Computed properties of Ga2AlAsTeS2 (Cm)

Ga2AlAsTeS2 was modelled from Ga2AlAsTe3 (Cm; itself a constructed crystal) by replacing 66.7% of the Te by S in an ordered pattern.

We optimised the atoms and lattice with plane-wave r2SCAN in VASP, keeping the symmetry. For comparison we relaxed it with PBEsol (GPAW) and the machine-learned potential MACE-MPA-0.

Computing times, on virtual CPUs of a shared AMD EPYC server
Method | k-points | One run
r2SCAN (VASP) | 6×6×4 | not given
PBEsol (GPAW) | 6×6×4 | 2.2 min on 2 CPUs
rSCAN (GPAW) | 6×6×4 | 6.3 min on 2 CPUs
HSE06 (VASP) | 4×4×2 | not given
MACE-MPA-0 | n/a | under 1 s on 1 CPU
One run is the wall time to compute the 7-atom cell from scratch, at fixed geometry with those k-points, plus any analysis of its bands, orbitals and charges, which differs between methods.

The formation energy's elemental references include the S8 molecule.

The crystal is monoclinic (Cm). Its primitive cell in JSON:
{"lattice_angstrom": [[6.6264, -1.9276, -0.1272], [6.6264, 1.9276, -0.1272], [-1.2116, 0.0, 6.6352]], "species": ["Al", "Ga", "Ga", "As", "Te", "S", "S"], "fractional": [[0.4999, 0.4999, 0.486], [0.0027, 0.0027, 0.9816], [0.7366, 0.7366, 0.225], [0.9262, 0.9262, 0.2832], [0.6956, 0.6956, 0.5746], [0.4431, 0.4431, 0.7908], [0.1796, 0.1796, 0.026]]}

Property | r2SCAN | PBEsol | MACE-MPA-0
Formation energy (eV/atom) | −0.631 | −0.494 | −0.530
Volume per atom (Å³) | 24.13 | 23.80 | 24.95
Bulk modulus (GPa) | 48 | 44 | 47
Shear modulus (GPa) | 28 | 24 | 23
Debye temperature from elasticity (K) | 294 | 272 | 268

It has no band gap in r2SCAN.

At 0 K, PBEsol finds no imaginary vibration at the zone centre. Its r2SCAN energy of mixing from Ga2AlAsTe3 and Ga2AlAsS3 in the Cm structure is +50 meV/atom.